Relaxed crystal structures

AcTaO4 (P2/c), relaxed in r2SCAN:
{"group": "P2/c", "cell": {"a": 5.437, "b": 5.888, "c": 5.56, "beta": 96.08}, "sites": [["Ac", "2e", 0, 0.2326, 0.25], ["Ta", "2f", 0.5, 0.6752, 0.25], ["O", "4g", 0.2639, 0.1125, 0.6263], ["O", "4g", 0.2854, 0.4405, 0.9948]]}

ThHfO4 (P2/c), relaxed in r2SCAN:
{"group": "P2/c", "cell": {"a": 5.32, "b": 5.591, "c": 5.509, "beta": 96.33}, "sites": [["Th", "2e", 0, 0.2328, 0.25], ["Hf", "2f", 0.5, 0.6916, 0.25], ["O", "4g", 0.2451, 0.0732, 0.5929], ["O", "4g", 0.2655, 0.4492, 0.9924]]}
